Relaxed surfaces of Ba2TaHgO6 (Fm-3m)

Miller indices refer to the conventional cell with roughly a = 8.4 Å. A slab's termination, or an adsorbate's site, needn't be the most stable one. Unless it was free, the lattice is the bulk crystal's, which may come from another functional.

A (331) slab (12 Ba, 6 Hg, 36 O and 6 Ta atoms), relaxed in r2SCAN with the first 24 atoms held:
60
Lattice="5.9625 0 0 2.9812 12.995 0 0 0 27.4069" pbc="T T F"
O 2.981 2.867 11.645
Ba 5.962 2.736 11.676
O 4.567 9.255 11.769
O 7.358 9.255 11.769
Hg 2.981 0.684 12.16
O 1.586 5.108 12.551
O 4.377 5.108 12.551
Ba 2.981 11.627 12.643
O 5.962 11.496 12.674
Ta 5.962 9.575 13.127
Ba 2.981 7.523 13.611
O 5.962 7.655 13.58
O 1.395 1.048 13.703
O 4.567 1.048 13.703
Hg 5.962 5.472 14.094
O 4.567 9.895 14.485
O 7.358 9.895 14.485
O 5.962 3.288 14.609
Ba 2.981 3.42 14.578
Ta 5.962 1.368 15.062
Ba 5.962 12.311 15.545
O 2.981 12.442 15.514
O 1.586 5.835 15.638
O 4.377 5.835 15.638
O 5.595 1.555 8.077
O 4.777 12.731 8.161
O 7.411 8.85 8.468
Hg 6.301 3.416 8.588
O 6.228 8.292 8.695
Ba 3.163 1.886 8.842
Ta 3.232 12.894 9.181
O 3.126 11.033 9.658
O 1.493 4.565 9.795
Ba 6.045 10.842 9.796
O 4.415 4.285 9.866
O 4.391 0.13 10.069
Hg 3.042 8.835 10.178
O 1.122 0.632 10.626
O 3.079 6.725 10.732
Ba 6.014 6.726 10.867
Ta 3.064 4.784 11.147
Hg 2.994 10.318 16.09
O 4.484 1.507 16.343
Ba 5.942 8.072 16.367
O 2.969 8.211 16.536
O 1.361 1.667 16.596
Ta 2.925 6.243 17.108
O 2.77 4.298 17.361
O 5.183 10.386 17.499
Ba 5.885 4.418 17.613
Hg 2.987 2.179 17.968
O 4.385 6.596 18.284
O 1.56 6.724 18.31
Ba 5.869 0.349 18.475
O 7.799 10.825 18.902
O 5.574 12.892 18.943
O 4.686 2.498 19.044
Ta 5.946 11.067 19.045
Ba 3.21 8.613 19.457
O 5.137 10.128 20.38

A (331) slab (12 Ba, 6 Hg, 36 O and 6 Ta atoms), relaxed in r2SCAN with the first 24 atoms held:
60
Lattice="5.9625 0 0 2.9812 12.995 0 0 0 27.3141" pbc="T T F"
O 2.981 4.235 11.645
Ba 5.962 4.104 11.676
O 4.567 10.623 11.769
O 7.358 10.623 11.769
Hg 2.981 2.052 12.16
Ba 0 0 12.643
O 1.586 6.476 12.551
O 4.377 6.476 12.551
O 5.962 12.864 12.674
Ta 5.962 10.943 13.127
Ba 2.981 8.891 13.611
O 5.962 9.023 13.58
O 1.395 2.416 13.703
O 4.567 2.416 13.703
Hg 5.962 6.839 14.094
O 4.567 11.263 14.485
O 7.358 11.263 14.485
O 5.962 4.656 14.609
Ba 2.981 4.788 14.578
Ta 5.962 2.736 15.062
Ba 2.981 0.684 15.545
O 5.962 0.815 15.514
O 4.377 7.203 15.638
O 7.548 7.203 15.638
O 1.568 0.767 8.171
O 4.394 0.767 8.171
O 5.962 2.98 8.219
Ba 2.981 2.833 8.549
O 5.312 9.634 8.497
O 6.613 9.634 8.497
Hg 5.962 4.976 8.613
Ta 5.962 1.075 9.105
Ba 5.962 12.145 9.693
O 1.518 5.921 9.86
O 4.445 5.921 9.86
O 2.981 12.266 9.899
Hg 2.981 10.159 10.176
O 1.18 1.819 10.712
O 4.782 1.819 10.712
O 2.981 8.151 10.811
Ba 5.962 8.1 10.857
Ta 2.981 6.15 11.117
Hg 2.981 11.628 16.008
Ba 5.962 9.454 16.332
O 1.371 2.93 16.539
O 4.591 2.93 16.539
O 2.981 9.512 16.614
Ta 2.981 7.557 17.088
Ba 5.962 5.841 17.359
O 2.981 5.555 17.499
Ba 5.962 1.461 18.139
Hg 2.981 3.564 18.1
O 4.474 12.1 18.161
O 7.451 12.1 18.161
O 4.398 7.984 18.3
O 7.527 7.984 18.3
O 2.981 1.576 19.047
Ta 5.962 12.647 19.128
Ba 2.981 9.976 19.261
O 5.962 11.777 20.688

A (210) slab (12 Ba, 6 Hg, 36 O and 6 Ta atoms), relaxed in r2SCAN with the first 24 atoms held:
60
Lattice="8.4322 0 0 -4.2161 9.4275 0 0 0 27.113" pbc="T T F"
O 4.216 5.536 11.611
Ba 2.108 0.943 11.671
Ba 6.324 0.943 11.671
O 0 5.777 11.731
O 4.216 2.889 12.493
O -1.973 7.542 12.614
Ta 0 7.542 12.614
O 1.973 7.542 12.614
Hg 4.216 7.542 12.614
O 0 2.768 12.734
O 0 9.307 13.496
O 0 0.121 13.617
Ba -2.108 4.714 13.557
Ba 2.108 4.714 13.557
O 0 6.66 14.379
Ta 0 1.886 14.499
O 1.973 1.886 14.499
Hg 4.216 1.886 14.499
O 6.459 1.886 14.499
O 4.216 6.539 14.62
O 0 3.65 15.382
Ba -2.108 8.485 15.442
Ba 2.108 8.485 15.442
O 4.216 3.892 15.502
O -0.287 0.919 7.133
Ba 6.387 2.667 8.137
Ta -3.998 9.396 8.596
O -2.106 9.101 8.669
Hg -0.069 9.372 8.674
O 6.136 0.13 8.907
O 4.001 7.61 8.909
O -0.293 4.556 9.026
O 4.604 4.514 9.065
Ba 1.925 6.484 9.79
Ba -2.207 6.412 9.858
O 4.14 1.954 9.971
O 0.015 1.065 10.106
Ta 4.058 3.698 10.665
Hg -0.046 3.647 10.8
O 2.114 3.833 10.788
O -0.027 8.353 10.875
O 6.329 3.519 11.007
O 2.104 5.908 16.106
O 0.027 1.075 16.238
O -2.114 5.594 16.325
Hg 0.046 5.78 16.313
Ta 4.374 5.73 16.448
O -0.015 8.362 17.007
O 4.293 7.474 17.142
Ba 6.507 2.944 17.323
Ba 2.207 3.015 17.255
O 3.829 4.913 18.048
O 0.293 4.871 18.087
O 4.432 1.818 18.204
O 2.296 9.297 18.206
Hg 0.069 0.055 18.439
O 2.106 0.327 18.444
Ta 3.998 0.031 18.517
Ba 2.045 6.761 18.976
O 0.287 8.508 19.98

A (311) slab (8 Ba, 4 Hg, 24 O and 4 Ta atoms), relaxed in r2SCAN with the first 15 atoms held:
40
Lattice="5.9625 0 0 -2.9812 9.8877 0 0 0 25.9697" pbc="T T F"
Hg 2.981 2.697 11.119
O 2.981 9.046 11.632
O 1.395 4.131 11.795
O 4.567 4.131 11.795
Ba 0 8.989 11.754
Ta 0 5.393 12.39
Ba 0 1.798 13.025
O -1.395 6.655 12.985
O 1.395 6.655 12.985
O 2.981 1.74 13.147
Hg 2.981 8.09 13.661
O 0 4.552 14.175
Ba 2.981 4.494 14.297
O -1.395 9.524 14.337
O 1.395 9.524 14.337
O -0.986 5.746 8.06
Ba 3.035 0.937 8.201
O -0.206 1.138 8.215
Hg 0.269 7.211 8.43
O 1.553 8.633 9.147
O 2.977 3.477 9.242
O -1.485 8.884 9.239
Ba -0.047 3.612 9.304
Ta 0.02 0.029 9.76
Ba 3.214 6.326 10.331
O 4.272 1.127 10.54
O 1.135 1.401 10.565
O -0.01 6.268 10.654
Ta 2.979 0.904 15.115
Ba 0.056 7.232 15.446
O 1.491 2.096 15.602
O 4.395 2.138 15.6
O 3.3 7.24 15.808
Hg 0.017 3.622 16.351
O -0.005 9.74 16.662
O 1.635 5.218 16.811
Ba -2.95 9.803 16.82
O -1.251 5.236 17.253
Ta 3.115 6.207 17.352
O 2.897 7.595 18.493

A (110) slab (8 Ba, 4 Hg, 24 O and 4 Ta atoms), relaxed in r2SCAN with the first 16 atoms held:
40
Lattice="5.9625 0 0 0 8.4322 0 0 0 27.5343" pbc="T T F"
Hg 2.981 0 12.277
Ba 0 2.108 12.277
O 2.981 2.243 12.277
Ta 2.981 4.216 12.277
O 2.981 6.189 12.277
Ba 0 6.324 12.277
O 1.586 4.216 13.672
O 4.377 4.216 13.672
O 1.395 0 13.862
O 4.567 0 13.862
Ta 0 0 15.258
O 0 1.973 15.258
Ba 2.981 2.108 15.258
Hg 0 4.216 15.258
Ba 2.981 6.324 15.258
O 0 6.459 15.258
O 1.505 0 8.122
O 4.457 0 8.122
Ta 0 0 9.162
Hg 0 4.216 9.255
Ba 2.981 1.897 9.379
O 0 2.074 9.388
O 0 6.358 9.388
Ba 2.981 6.535 9.379
O 1.364 0 10.84
O 4.598 0 10.84
O 1.624 4.216 10.884
O 4.339 4.216 10.884
O 1.357 0 16.65
O 4.605 0 16.65
O 1.617 4.216 16.694
O 4.345 4.216 16.694
O 2.981 2.142 18.146
O 2.981 6.29 18.146
Ba 0 2.319 18.156
Ba 0 6.113 18.156
Hg 2.981 0 18.28
Ta 2.981 4.216 18.372
O 1.476 4.216 19.412
O 4.486 4.216 19.412
